Relaxed structures from a DFT study of a free-standing (111) film of 5 cation layers cut from monoclinic (P21/c) ZrO2; with 3 NH3 taken up on each face per 49 Å² cell

They can include metastable forms, forms that only their symmetry keeps from distorting, and reference structures, such as a clean host or a free molecule. Many lattices were held, and may come from another functional. Learned potentials proposed many of the starting structures, and made any amorphous part.

A film (18 H, 6 N, 40 O and 20 Zr atoms), relaxed in r2SCAN+rVV10:
84
Lattice="7.3283 0 0 -3.1496 6.743 0 0 0 31.7" pbc="T T F"
H 5.118 0.192 6.976
H 4.3 1.597 7.279
H -0.786 3.956 7.47
N 4.548 0.689 7.65
H 4.435 3.902 7.641
H 3.414 5.199 7.643
H 3.674 0.169 7.801
H 0.785 3.735 7.86
N -0.167 3.582 8.177
N 4.129 4.71 8.167
H -2.387 5.355 8.344
H -0.317 2.573 8.359
O -1.051 6.198 8.949
O 1.738 5.379 9.331
O -0.277 1.1 9.351
O 3.443 2.09 9.609
Zr 5.224 0.62 10.021
Zr 1.692 1.064 10.091
Zr -0.138 4.791 10.249
Zr 3.202 4.133 10.294
O 1.271 3.201 10.679
O 5.276 4.177 10.73
O 0.13 6.652 11.17
O 3.102 5.97 11.322
O 5.54 1.646 11.803
O 1.124 0.964 12.096
O 3.293 3.384 12.291
O -0.138 4.403 12.478
Zr 5.303 3.409 12.797
Zr 1.387 2.953 12.937
Zr 6.557 0.219 13.072
Zr -0.477 6.503 13.205
O -2.382 5.518 13.529
O 1.514 6.566 13.723
O -0.472 2.203 13.919
O 2.396 1.517 14.209
O 1.851 3.984 14.656
O 4.707 3.261 14.889
O -0.411 5.625 15.166
O 3.482 6.687 15.327
Zr 1.582 5.716 15.714
Zr -2.334 5.223 15.758
Zr 2.843 2.545 15.94
Zr 6.255 2.054 15.981
O 4.354 1.082 16.37
O 0.92 2.144 16.531
O 3.129 4.508 16.809
O -1.344 3.784 17.041
O -1.888 6.251 17.489
O 0.979 5.565 17.777
O 6.323 1.201 17.972
O 2.89 2.25 18.168
Zr 0.985 1.265 18.492
Zr 4.428 0.805 18.623
Zr -0.88 4.816 18.76
Zr 2.532 4.36 18.902
O 0.644 3.365 19.219
O 4.541 4.387 19.407
O 2.533 0.062 19.601
O 2.294 6.123 19.895
O 4.736 1.8 20.372
O 0.377 1.116 20.527
O 2.559 3.591 20.967
O -0.763 4.568 21.017
Zr 0.644 2.977 21.449
Zr 4.632 3.637 21.403
Zr -1.186 6.705 21.606
Zr 5.76 0.409 21.674
O 4.392 5.678 22.089
O 0.783 6.672 22.344
O 6.097 2.392 22.366
O 1.555 1.57 22.749
H 0.827 5.199 23.332
H 2.893 2.412 23.354
N 3.709 3.052 23.53
N 0.679 4.189 23.517
H -0.271 4.037 23.839
H -0.017 0.858 23.895
N 6.437 0.338 24.046
H 4.426 2.555 24.043
H 3.411 3.856 24.069
H 1.303 3.818 24.222
H 3.537 6.17 24.41
H 5.869 0.831 24.724

A film (18 H, 6 N, 40 O and 20 Zr atoms), relaxed in r2SCAN+rVV10:
84
Lattice="7.3283 0 0 -3.1496 6.743 0 0 0 31.7" pbc="T T F"
H 5.425 0.319 7.014
H 4.501 1.679 7.215
H 3.338 5.02 7.54
H 3.867 0.205 7.563
N 4.72 0.764 7.59
H 4.348 3.762 7.649
H -1.041 3.986 7.612
H 0.601 3.819 7.669
N 4.049 4.604 8.133
N -0.267 3.62 8.155
H -0.356 2.605 8.333
H -1.998 5.691 8.492
O -1.181 6.165 8.874
O 1.668 5.423 9.303
O -0.276 1.139 9.35
O 3.436 2.038 9.599
Zr 5.202 0.63 9.979
Zr 1.653 1.113 10.095
Zr 3.221 4.159 10.165
Zr -0.126 4.74 10.24
O 1.283 3.2 10.621
O 5.279 4.16 10.694
O 0.056 6.626 11.098
O 3.11 5.963 11.263
O 5.509 1.624 11.779
O 1.109 0.985 12.075
O 3.289 3.372 12.242
O -0.131 4.384 12.437
Zr 5.281 3.397 12.751
Zr 1.407 2.962 12.913
Zr 6.541 0.207 13.026
Zr -0.488 6.495 13.165
O -2.384 5.515 13.482
O 1.502 6.534 13.673
O -0.487 2.193 13.884
O 2.401 1.507 14.175
O 1.844 3.973 14.634
O 4.693 3.258 14.852
O -0.421 5.617 15.125
O 3.468 6.674 15.283
Zr -2.344 5.215 15.716
Zr 1.572 5.71 15.683
Zr 6.249 2.047 15.936
Zr 2.839 2.536 15.91
O 4.348 1.071 16.328
O 0.912 2.131 16.491
O 3.121 4.501 16.777
O -1.352 3.775 17.001
O -1.898 6.24 17.448
O 0.967 5.556 17.74
O 6.313 1.188 17.931
O 2.881 2.24 18.129
Zr 0.973 1.253 18.451
Zr 4.419 0.797 18.585
Zr -0.894 4.806 18.722
Zr 2.519 4.352 18.862
O 0.632 3.356 19.178
O 4.529 4.379 19.369
O 2.521 0.053 19.561
O 2.281 6.114 19.857
O 4.725 1.793 20.332
O 0.363 1.105 20.485
O 2.547 3.58 20.928
O -0.776 4.56 20.978
Zr 0.63 2.967 21.405
Zr 4.619 3.63 21.366
Zr 5.747 0.4 21.635
Zr -1.2 6.697 21.564
O 4.378 5.669 22.051
O 6.084 2.383 22.326
O 0.769 6.665 22.303
O 1.541 1.56 22.708
H 2.877 2.4 23.313
H 0.813 5.19 23.289
N 3.696 3.037 23.492
N 0.668 4.18 23.474
H -0.281 4.024 23.798
H -0.029 0.848 23.854
N 6.425 0.329 24.006
H 4.413 2.531 23.996
H 3.403 3.835 24.041
H 1.294 3.81 24.177
H 3.524 6.16 24.37
H 5.859 0.823 24.686

A film (18 H, 6 N, 40 O and 20 Zr atoms), relaxed in r2SCAN+rVV10:
84
Lattice="7.3283 0 0 -3.1496 6.743 0 0 0 31.7" pbc="T T F"
H 5.111 0.198 7.019
H 4.293 1.602 7.329
H -0.797 3.952 7.515
N 4.542 0.691 7.696
H 4.421 3.913 7.674
H 3.403 5.212 7.694
H 3.668 0.171 7.846
H 0.775 3.734 7.903
N -0.177 3.581 8.222
N 4.12 4.717 8.21
H -0.325 2.572 8.406
H -2.393 5.359 8.386
O -1.056 6.201 8.99
O -0.284 1.099 9.396
O 1.731 5.38 9.374
O 3.435 2.094 9.651
Zr 5.217 0.621 10.068
Zr 1.684 1.067 10.133
Zr 3.195 4.135 10.337
Zr -0.145 4.794 10.29
O 1.262 3.203 10.722
O 5.268 4.182 10.772
O 0.124 6.656 11.212
O 3.089 5.97 11.371
O 5.538 1.65 11.845
O 1.117 0.966 12.138
O 3.287 3.381 12.332
O -0.145 4.407 12.52
Zr 5.296 3.411 12.84
Zr 1.378 2.956 12.977
Zr 6.549 0.224 13.12
Zr -0.483 6.506 13.245
O -2.392 5.523 13.572
O 1.504 6.579 13.768
O -0.475 2.208 13.964
O 2.384 1.519 14.253
O 1.848 3.989 14.694
O 4.704 3.264 14.928
O -0.418 5.625 15.203
O 3.475 6.694 15.374
Zr -2.341 5.23 15.796
Zr 1.573 5.716 15.759
Zr 6.257 2.063 16.031
Zr 2.833 2.549 15.975
O 4.349 1.092 16.42
O 0.915 2.165 16.586
O 3.134 4.505 16.844
O -1.364 3.796 17.085
O -1.88 6.272 17.527
O 0.967 5.555 17.794
O 6.328 1.218 18.018
O 2.867 2.251 18.22
Zr 4.41 0.81 18.642
Zr 0.985 1.259 18.554
Zr -0.917 4.818 18.811
Zr 2.539 4.357 18.931
O 0.607 3.39 19.292
O 4.525 4.446 19.472
O 2.566 0.019 19.676
O 2.306 6.152 19.851
O 4.779 1.86 20.369
O 0.485 1.126 20.616
O 2.556 3.598 20.981
O -0.831 4.551 21.151
Zr 0.621 3.017 21.471
Zr 4.583 3.591 21.532
Zr 5.81 0.389 21.606
Zr -1.156 6.617 21.722
O 4.232 5.771 22.092
O 0.858 6.662 22.335
O 6.197 2.258 22.427
O 1.771 1.663 22.789
H 2.568 2.11 23.188
H 0.946 5.173 23.297
N 0.992 4.157 23.482
N 3.947 3.264 23.628
H 1.922 3.883 23.787
H 4.553 2.632 24.142
N -1.331 5.904 24.079
H 0.316 3.85 24.17
H -1.711 4.965 24.187
H 3.697 4.022 24.256
H -2.054 6.558 24.357
H -0.527 6.042 24.681
